Relaxed surfaces of CrIr3 (P63/mmc)

Miller indices refer to the conventional cell with roughly a = 5.4 Å, c = 8.7 Å. A slab's termination, or an adsorbate's site, needn't be the most stable one. Unless it was free, the lattice is the bulk crystal's, which may come from another functional.

A (0001) slab (4 Cr and 12 Ir atoms, net moment 4.9 μB), relaxed in RPBE with the first 8 atoms held:
16
Lattice="5.4421 0 0 -2.7211 4.713 0 0 0 20.9188" pbc="T T F"
Cr 0 0 6.014
Ir -1.323 2.378 5.973
Ir 1.323 2.378 5.973
Ir 0 4.67 5.973
Ir 1.349 0.779 8.11
Ir 4.093 0.779 8.11
Cr 0 3.142 8.11
Ir 2.721 3.155 8.11
Cr 0 0 10.305
Ir -1.355 2.36 10.282
Ir 1.355 2.36 10.282
Ir 0 4.706 10.282
Ir 0 1.539 12.444
Ir -1.388 3.943 12.444
Ir 1.388 3.943 12.444
Cr 2.721 1.571 12.498

A (0001) slab (4 Cr and 12 Ir atoms, net moment 4.8 μB), relaxed in RPBE with the first 8 atoms held:
16
Lattice="5.4421 0 0 -2.7211 4.713 0 0 0 20.9188" pbc="T T F"
Cr 2.721 1.571 5.914
Ir 0 1.539 5.957
Ir -1.388 3.943 5.957
Ir 1.388 3.943 5.957
Cr 0 0 8.11
Ir 2.721 0 8.11
Ir -1.361 2.357 8.11
Ir 1.361 2.357 8.11
Ir 1.355 0.782 10.278
Ir 4.088 0.782 10.278
Cr 0 3.142 10.346
Ir 2.721 3.149 10.278
Cr 0 0 12.384
Ir -1.326 2.376 12.434
Ir 1.326 2.376 12.434
Ir 0 4.674 12.434

A (0001) slab with H added as an adsorbate (4 Cr, 1 H and 12 Ir atoms, net moment 5.4 μB), relaxed in RPBE with the first 8 atoms held:
17
Lattice="5.4421 0 0 -2.7211 4.713 0 0 0 20.9188" pbc="T T F"
Cr 2.721 1.571 5.914
Ir 0 1.539 5.957
Ir -1.388 3.943 5.957
Ir 1.388 3.943 5.957
Cr 0 0 8.11
Ir 2.721 0 8.11
Ir -1.361 2.357 8.11
Ir 1.361 2.357 8.11
Ir 1.354 0.785 10.28
Ir 4.083 0.785 10.293
Cr -0.004 3.145 10.346
Ir 2.718 3.148 10.28
Cr 5.415 0.016 12.382
Ir 1.319 2.381 12.424
Ir -1.342 2.358 12.457
Ir 0.008 4.696 12.457
H -1.21 3.841 13.535

A (0001) slab with H added as an adsorbate (4 Cr, 1 H and 12 Ir atoms, net moment 5 μB), relaxed in RPBE with the first 8 atoms held:
17
Lattice="5.4421 0 0 -2.7211 4.713 0 0 0 20.9188" pbc="T T F"
Cr 0 0 6.014
Ir -1.323 2.378 5.973
Ir 1.323 2.378 5.973
Ir 0 4.67 5.973
Ir 1.349 0.779 8.11
Ir 4.093 0.779 8.11
Cr 0 3.142 8.11
Ir 2.721 3.155 8.11
Ir -1.356 2.36 10.289
Ir 1.355 2.362 10.285
Ir 0.002 4.705 10.285
Cr 2.718 4.711 10.317
Ir 1.396 3.948 12.439
Ir -0.014 1.557 12.474
Cr 2.752 1.589 12.485
Ir -1.379 3.922 12.474
H 1.215 0.702 13.539

A (0001) slab with H added as an adsorbate (4 Cr, 1 H and 12 Ir atoms, net moment 5.5 μB), relaxed in RPBE with the first 8 atoms held:
17
Lattice="5.4421 0 0 -2.7211 4.713 0 0 0 20.9188" pbc="T T F"
Cr 2.721 1.571 5.914
Ir 0 1.539 5.957
Ir -1.388 3.943 5.957
Ir 1.388 3.943 5.957
Cr 0 0 8.11
Ir 2.721 0 8.11
Ir -1.361 2.357 8.11
Ir 1.361 2.357 8.11
Ir 1.35 0.785 10.284
Ir 4.093 0.785 10.284
Cr 0 3.125 10.345
Ir 2.721 3.151 10.28
Cr 0 0.007 12.387
Ir -1.328 2.369 12.423
Ir 1.328 2.369 12.423
Ir 0 4.7 12.491
H 0 4.49 14.093

A (0001) slab with OH added as an adsorbate (4 Cr, 1 H, 12 Ir and 1 O atoms, net moment 0.3 μB), relaxed in RPBE with the first 8 atoms held:
18
Lattice="5.4421 0 0 -2.7211 4.713 0 0 0 20.9188" pbc="T T F"
Cr 0 0 6.014
Ir -1.323 2.378 5.973
Ir 1.323 2.378 5.973
Ir 0 4.67 5.973
Ir 1.349 0.779 8.11
Ir 4.093 0.779 8.11
Cr 0 3.142 8.11
Ir 2.721 3.155 8.11
Cr 0.005 0.001 10.278
Ir 1.351 2.363 10.29
Ir 4.08 2.357 10.3
Ir -0.002 4.709 10.295
Ir 0.012 1.535 12.427
Ir -1.387 3.95 12.428
Ir 1.4 3.948 12.426
Cr 2.729 1.576 12.805
O 2.777 1.57 14.61
H 2.179 2.216 15.031

A (0001) slab with OH added as an adsorbate (4 Cr, 1 H, 12 Ir and 1 O atoms, net moment 5.8 μB), relaxed in RPBE with the first 8 atoms held:
18
Lattice="5.4421 0 0 -2.7211 4.713 0 0 0 20.9188" pbc="T T F"
Cr 2.721 1.571 5.914
Ir 0 1.539 5.957
Ir -1.388 3.943 5.957
Ir 1.388 3.943 5.957
Cr 0 0 8.11
Ir 2.721 0 8.11
Ir -1.361 2.357 8.11
Ir 1.361 2.357 8.11
Ir 1.35 0.778 10.289
Ir 4.092 0.778 10.289
Cr 0 3.149 10.313
Ir 2.721 3.153 10.284
Ir -1.335 2.377 12.407
Ir 1.335 2.377 12.407
Ir 0 4.689 12.414
Cr -2.721 4.712 12.593
O 0 0.045 14.415
H 2.721 3.886 14.852

A (0001) slab with OH added as an adsorbate (4 Cr, 1 H, 12 Ir and 1 O atoms, net moment 5.4 μB), relaxed in RPBE with the first 8 atoms held:
18
Lattice="5.4421 0 0 -2.7211 4.713 0 0 0 20.9188" pbc="T T F"
Cr 2.721 1.571 5.914
Ir 0 1.539 5.957
Ir -1.388 3.943 5.957
Ir 1.388 3.943 5.957
Cr 0 0 8.11
Ir 2.721 0 8.11
Ir -1.361 2.357 8.11
Ir 1.361 2.357 8.11
Ir 1.345 0.787 10.28
Ir 4.071 0.768 10.316
Cr 0.01 3.137 10.324
Ir 2.732 3.154 10.275
Ir -1.301 2.323 12.398
Ir 1.349 2.438 12.398
Cr 0.052 0.006 12.491
Ir 2.689 0.005 12.469
O -1.553 4.579 14.132
H 1.211 0.709 14.625

A (0001) slab with OH added as an adsorbate (4 Cr, 1 H, 12 Ir and 1 O atoms, net moment 4.8 μB), relaxed in RPBE with the first 8 atoms held:
18
Lattice="5.4421 0 0 -2.7211 4.713 0 0 0 20.9188" pbc="T T F"
Cr 0 0 6.014
Ir -1.323 2.378 5.973
Ir 1.323 2.378 5.973
Ir 0 4.67 5.973
Ir 1.349 0.779 8.11
Ir 4.093 0.779 8.11
Cr 0 3.142 8.11
Ir 2.721 3.155 8.11
Ir 1.349 2.369 10.272
Ir 4.081 2.353 10.281
Cr -2.72 4.712 10.299
Ir -0.042 4.709 10.321
Ir 0.07 1.523 12.411
Ir 1.377 3.981 12.394
Ir -1.361 3.892 12.49
Cr 2.751 1.582 12.635
O 3.304 2.604 14.22
H 2.577 3.042 14.702
